Relaxed structures from a DFT study of CF2 adsorbed on bare α-MoO3(010)

They can include metastable forms and reference structures, such as a clean host or a free molecule. Learned potentials proposed many of the starting structures, and made any amorphous part.

A slab (CF2Mo18O54), relaxed in r2SCAN+rVV10 with the first 27 atoms held:
75
Lattice="11.0355 0 0 0 11.7096 0 0 0 23" pbc="T T F"
O 2.753 3.767 5
O 6.432 3.767 5
O 10.111 3.767 5
O 2.753 7.671 5
O 6.432 7.671 5
O 10.111 7.671 5
O 2.753 11.574 5
O 6.432 11.574 5
O 10.111 11.574 5
Mo 2.754 3.602 6.657
Mo 6.432 3.602 6.657
Mo 10.111 3.602 6.657
Mo 2.754 7.505 6.657
Mo 6.432 7.505 6.657
Mo 10.111 7.505 6.657
Mo 2.754 11.409 6.657
Mo 6.432 11.409 6.657
Mo 10.111 11.409 6.657
O 2.754 1.868 6.876
O 6.432 1.868 6.876
O 10.111 1.868 6.876
O 2.754 5.771 6.876
O 6.432 5.771 6.876
O 10.111 5.771 6.876
O 2.754 9.674 6.876
O 6.432 9.674 6.876
O 10.111 9.674 6.876
O 0.915 0.012 7.204
O 4.584 0 7.178
O 8.281 0 7.178
O 4.575 3.885 7.161
O 8.289 3.885 7.161
O 0.915 7.751 7.208
O 4.587 7.796 7.172
O 8.278 7.796 7.172
O 0.915 3.863 7.341
O 6.432 0.046 9.003
O 2.727 3.906 8.987
O 6.432 3.907 9.021
O 10.138 3.907 8.987
O 2.769 7.809 9.024
O 6.432 7.817 8.989
O 10.095 7.809 9.023
O 2.737 0.054 9.062
O 10.127 0.054 9.061
O 0.915 9.755 9.218
O 4.597 5.89 9.339
O 8.268 5.89 9.339
O 4.587 2.037 9.356
O 8.278 2.037 9.355
Mo 0.915 4.14 9.431
O 4.596 9.842 9.354
O 8.268 9.842 9.353
Mo 4.591 0.259 9.582
Mo 8.274 0.259 9.581
Mo 4.604 4.137 9.586
Mo 8.26 4.137 9.586
O 0.915 5.871 9.589
Mo 0.914 7.926 9.615
Mo 4.591 8.073 9.561
Mo 8.273 8.073 9.56
Mo 0.914 11.538 9.647
O 0.914 2.009 10.03
O 4.607 0.121 11.239
O 8.258 0.121 11.239
O 4.57 4.033 11.246
O 8.296 4.032 11.246
O 4.588 7.917 11.219
O 8.277 7.917 11.218
C 0.919 2.43 11.331
O 0.918 3.825 11.282
O 0.914 8.032 11.268
O 0.914 11.35 11.292
F 2.005 2.025 11.994
F 10.874 2.025 12.003

A slab (CF2Mo18O54), relaxed in r2SCAN+rVV10 with the first 27 atoms held:
75
Lattice="11.0355 0 0 0 11.7096 0 0 0 23" pbc="T T F"
O 2.753 3.767 5
O 6.432 3.767 5
O 10.111 3.767 5
O 2.753 7.671 5
O 6.432 7.671 5
O 10.111 7.671 5
O 2.753 11.574 5
O 6.432 11.574 5
O 10.111 11.574 5
Mo 2.754 3.602 6.657
Mo 6.432 3.602 6.657
Mo 10.111 3.602 6.657
Mo 2.754 7.505 6.657
Mo 6.432 7.505 6.657
Mo 10.111 7.505 6.657
Mo 2.754 11.409 6.657
Mo 6.432 11.409 6.657
Mo 10.111 11.409 6.657
O 2.754 1.868 6.876
O 6.432 1.868 6.876
O 10.111 1.868 6.876
O 2.754 5.771 6.876
O 6.432 5.771 6.876
O 10.111 5.771 6.876
O 2.754 9.674 6.876
O 6.432 9.674 6.876
O 10.111 9.674 6.876
O 0.915 3.847 7.214
O 4.586 3.887 7.184
O 8.279 3.887 7.183
O 0.915 7.819 7.202
O 4.586 7.803 7.168
O 8.279 7.803 7.168
O 4.572 11.69 7.16
O 8.293 11.69 7.161
O 0.914 11.704 7.338
O 6.431 0.005 9.009
O 6.433 3.872 9.014
O 2.773 7.815 9.029
O 6.432 7.821 8.987
O 10.091 7.816 9.029
O 2.728 11.7 9.014
O 10.136 11.7 9.018
O 2.738 3.86 9.055
O 10.127 3.86 9.054
O 0.914 5.87 9.218
O 8.276 1.966 9.35
O 4.596 9.831 9.348
O 8.268 9.832 9.348
O 4.59 1.966 9.351
O 4.6 5.887 9.357
O 8.264 5.887 9.357
Mo 0.914 11.49 9.444
Mo 4.607 0.207 9.592
Mo 8.256 0.207 9.592
Mo 0.915 4.09 9.645
Mo 4.593 4.128 9.581
Mo 8.272 4.129 9.581
Mo 0.915 7.709 9.605
Mo 4.591 8.047 9.567
Mo 8.274 8.047 9.567
O 0.915 9.751 9.555
O 0.912 1.931 10.033
O 4.6 3.987 11.24
O 8.266 3.986 11.239
O 4.587 7.905 11.225
O 8.277 7.905 11.225
O 0.926 0.114 11.281
O 4.591 0.085 11.25
O 8.272 0.086 11.251
C 0.93 1.515 11.331
O 0.916 4.309 11.287
O 0.916 7.673 11.261
F 2.024 1.911 11.983
F 10.894 1.915 12.017

A slab (CF2Mo18O54), relaxed in r2SCAN+rVV10 with the first 27 atoms held:
75
Lattice="11.0355 0 0 0 11.7096 0 0 0 23" pbc="T T F"
O 2.753 3.767 5
O 6.432 3.767 5
O 10.111 3.767 5
O 2.753 7.671 5
O 6.432 7.671 5
O 10.111 7.671 5
O 2.753 11.574 5
O 6.432 11.574 5
O 10.111 11.574 5
Mo 2.754 3.602 6.657
Mo 6.432 3.602 6.657
Mo 10.111 3.602 6.657
Mo 2.754 7.505 6.657
Mo 6.432 7.505 6.657
Mo 10.111 7.505 6.657
Mo 2.754 11.409 6.657
Mo 6.432 11.409 6.657
Mo 10.111 11.409 6.657
O 2.754 1.868 6.876
O 6.432 1.868 6.876
O 10.111 1.868 6.876
O 2.754 5.771 6.876
O 6.432 5.771 6.876
O 10.111 5.771 6.876
O 2.754 9.674 6.876
O 6.432 9.674 6.876
O 10.111 9.674 6.876
O 0.906 3.886 7.197
O 4.601 3.886 7.197
O 8.271 3.856 7.239
O 0.913 7.799 7.175
O 4.595 7.799 7.175
O 8.271 7.788 7.176
O 0.905 11.7 7.191
O 4.603 11.7 7.191
O 8.271 11.703 7.233
O 2.755 0.025 9.034
O 2.755 3.876 9.044
O 2.754 7.813 8.992
O 6.392 7.811 9.016
O 10.152 7.812 9.016
O 6.477 0.038 9.074
O 10.068 0.039 9.074
O 10.069 3.849 9.058
O 6.477 3.85 9.058
O 8.273 5.934 9.168
O 8.273 9.677 9.183
O 0.908 1.994 9.349
O 4.603 1.994 9.349
O 0.915 5.871 9.362
O 4.596 5.871 9.361
O 0.917 9.848 9.357
O 4.593 9.848 9.357
Mo 0.916 0.231 9.591
Mo 4.593 0.23 9.59
Mo 0.917 4.123 9.587
Mo 4.593 4.123 9.587
Mo 8.273 4.226 9.579
Mo 8.272 7.808 9.568
Mo 0.914 8.069 9.559
Mo 4.595 8.069 9.559
Mo 8.272 11.387 9.598
O 8.276 1.96 10.269
O 0.889 3.984 11.25
O 4.622 3.986 11.25
O 8.271 7.835 11.226
O 0.902 7.909 11.218
O 4.607 7.909 11.218
O 0.898 0.108 11.253
O 4.612 0.107 11.253
O 8.271 4.354 11.259
O 8.271 11.287 11.279
C 8.256 1.96 11.493
F 7.184 1.964 12.182
F 9.305 1.965 12.217

A slab (CF2Mo18O54), relaxed in r2SCAN+rVV10 with the first 27 atoms held:
75
Lattice="11.0355 0 0 0 11.7096 0 0 0 23" pbc="T T F"
O 2.753 3.767 5
O 6.432 3.767 5
O 10.111 3.767 5
O 2.753 7.671 5
O 6.432 7.671 5
O 10.111 7.671 5
O 2.753 11.574 5
O 6.432 11.574 5
O 10.111 11.574 5
Mo 2.754 3.602 6.657
Mo 6.432 3.602 6.657
Mo 10.111 3.602 6.657
Mo 2.754 7.505 6.657
Mo 6.432 7.505 6.657
Mo 10.111 7.505 6.657
Mo 2.754 11.409 6.657
Mo 6.432 11.409 6.657
Mo 10.111 11.409 6.657
O 2.754 1.868 6.876
O 6.432 1.868 6.876
O 10.111 1.868 6.876
O 2.754 5.771 6.876
O 6.432 5.771 6.876
O 10.111 5.771 6.876
O 2.754 9.674 6.876
O 6.432 9.674 6.876
O 10.111 9.674 6.876
O 4.587 11.701 7.141
O 8.281 11.701 7.143
O 0.915 3.878 7.206
O 4.587 3.894 7.191
O 8.276 3.894 7.186
O 0.915 7.819 7.195
O 4.589 7.801 7.189
O 8.276 7.802 7.19
O 0.911 0.037 7.312
O 2.823 11.664 8.929
O 6.433 0.013 9.02
O 2.712 3.871 9.035
O 6.429 3.929 9.037
O 10.151 3.874 9.033
O 6.431 7.769 9.022
O 2.744 7.863 9.031
O 10.123 7.862 9.038
O 10.056 11.653 8.961
Mo 0.931 0.2 9.344
O 4.592 2.028 9.334
O 8.277 2.038 9.332
O 8.319 5.89 9.35
O 0.916 5.962 9.318
O 4.544 5.892 9.36
O 4.628 9.818 9.371
O 8.237 9.815 9.377
O 0.919 9.876 9.538
Mo 4.596 0.262 9.561
Mo 8.282 0.27 9.57
O 0.916 1.891 9.639
Mo 4.585 4.14 9.581
Mo 8.273 4.138 9.583
Mo 0.911 4.233 9.582
Mo 0.915 8.075 9.619
Mo 4.596 8.065 9.578
Mo 8.265 8.064 9.58
O 4.476 0.134 11.231
O 8.332 0.146 11.234
O 4.578 3.991 11.242
O 8.272 4.005 11.245
O 0.906 4.122 11.249
O 4.588 7.911 11.238
O 8.266 7.902 11.239
O 0.93 7.849 11.268
O 1.249 11.637 11.496
F 2.28 1.756 12.197
C 1.847 0.551 12.331
F 2.11 0.081 13.499

A slab (CF2Mo18O54), relaxed in r2SCAN+rVV10 with the first 27 atoms held:
75
Lattice="11.0355 0 0 0 11.7096 0 0 0 23" pbc="T T F"
O 2.753 3.767 5
O 6.432 3.767 5
O 10.111 3.767 5
O 2.753 7.671 5
O 6.432 7.671 5
O 10.111 7.671 5
O 2.753 11.574 5
O 6.432 11.574 5
O 10.111 11.574 5
Mo 2.754 3.602 6.657
Mo 6.432 3.602 6.657
Mo 10.111 3.602 6.657
Mo 2.754 7.505 6.657
Mo 6.432 7.505 6.657
Mo 10.111 7.505 6.657
Mo 2.754 11.409 6.657
Mo 6.432 11.409 6.657
Mo 10.111 11.409 6.657
O 2.754 1.868 6.876
O 6.432 1.868 6.876
O 10.111 1.868 6.876
O 2.754 5.771 6.876
O 6.432 5.771 6.876
O 10.111 5.771 6.876
O 2.754 9.674 6.876
O 6.432 9.674 6.876
O 10.111 9.674 6.876
O 4.583 11.702 7.142
O 8.278 11.7 7.142
O 0.915 3.878 7.203
O 4.588 3.895 7.185
O 8.277 3.896 7.187
O 0.915 7.82 7.199
O 4.589 7.802 7.189
O 8.277 7.803 7.19
O 0.916 0.031 7.317
O 10.039 11.661 8.938
O 6.429 0.014 9.015
O 2.718 3.878 9.033
O 6.433 3.932 9.031
O 10.148 3.873 9.031
O 6.437 7.773 9.024
O 2.744 7.865 9.032
O 10.124 7.866 9.033
O 2.807 11.648 8.962
Mo 0.893 0.204 9.347
O 4.585 2.038 9.336
O 8.267 2.034 9.32
O 4.546 5.897 9.349
O 0.915 5.957 9.312
O 8.319 5.898 9.354
O 4.628 9.815 9.372
O 8.237 9.821 9.383
Mo 4.58 0.272 9.569
Mo 8.263 0.273 9.559
O 0.926 1.898 9.606
Mo 4.591 4.145 9.582
Mo 8.277 4.145 9.576
Mo 0.916 4.226 9.581
Mo 0.922 8.065 9.615
Mo 4.604 8.066 9.579
Mo 8.273 8.066 9.579
O 0.905 9.872 9.57
O 4.536 0.138 11.232
O 8.368 0.159 11.231
O 4.599 4.013 11.243
O 8.276 3.997 11.237
O 0.909 4.115 11.245
O 4.598 7.908 11.239
O 8.289 7.907 11.24
O 0.917 7.817 11.263
O 0.573 0.091 11.515
F 10.381 10.027 12.014
C 10.946 11.153 12.277
F 10.738 11.506 13.496

A slab (CF2Mo18O54), relaxed in r2SCAN+rVV10 with the first 27 atoms held:
75
Lattice="11.0355 0 0 0 11.7096 0 0 0 23" pbc="T T F"
O 2.753 3.767 5
O 6.432 3.767 5
O 10.111 3.767 5
O 2.753 7.671 5
O 6.432 7.671 5
O 10.111 7.671 5
O 2.753 11.574 5
O 6.432 11.574 5
O 10.111 11.574 5
Mo 2.754 3.602 6.657
Mo 6.432 3.602 6.657
Mo 10.111 3.602 6.657
Mo 2.754 7.505 6.657
Mo 6.432 7.505 6.657
Mo 10.111 7.505 6.657
Mo 2.754 11.409 6.657
Mo 6.432 11.409 6.657
Mo 10.111 11.409 6.657
O 2.754 1.868 6.876
O 6.432 1.868 6.876
O 10.111 1.868 6.876
O 2.754 5.771 6.876
O 6.432 5.771 6.876
O 10.111 5.771 6.876
O 2.754 9.674 6.876
O 6.432 9.674 6.876
O 10.111 9.674 6.876
O 4.584 11.705 7.135
O 8.284 11.703 7.139
O 0.915 3.874 7.22
O 4.586 3.893 7.192
O 8.276 3.894 7.185
O 0.915 7.802 7.201
O 4.589 7.806 7.18
O 8.275 7.806 7.18
O 0.911 0.013 7.311
O 6.433 0.014 8.995
O 2.736 3.87 9.039
O 6.427 3.921 9.027
O 10.124 3.873 9.03
O 6.431 7.769 9.003
O 2.773 7.87 9.028
O 10.092 7.871 9.03
O 2.855 11.681 8.96
O 10.027 11.677 9.001
Mo 0.937 0.089 9.34
O 8.25 2.034 9.342
O 8.298 5.909 9.339
O 4.615 2.022 9.355
O 0.914 5.92 9.389
O 4.564 5.911 9.351
O 4.664 9.839 9.363
O 8.2 9.84 9.377
O 0.917 1.839 9.537
O 0.919 9.878 9.486
Mo 4.615 0.274 9.574
Mo 8.268 0.285 9.587
Mo 0.908 4.149 9.588
Mo 4.586 4.172 9.573
Mo 8.271 4.17 9.573
Mo 0.915 7.964 9.638
Mo 4.597 8.091 9.567
Mo 8.266 8.092 9.568
O 4.513 0.122 11.245
O 0.895 4 11.249
O 4.574 4.016 11.236
O 8.277 4.029 11.235
O 4.585 7.926 11.227
O 8.274 7.911 11.227
O 8.289 0.155 11.252
O 0.922 7.873 11.293
O 1.286 11.632 11.509
F 2.371 1.76 12.092
C 1.917 0.576 12.296
F 2.189 0.163 13.481
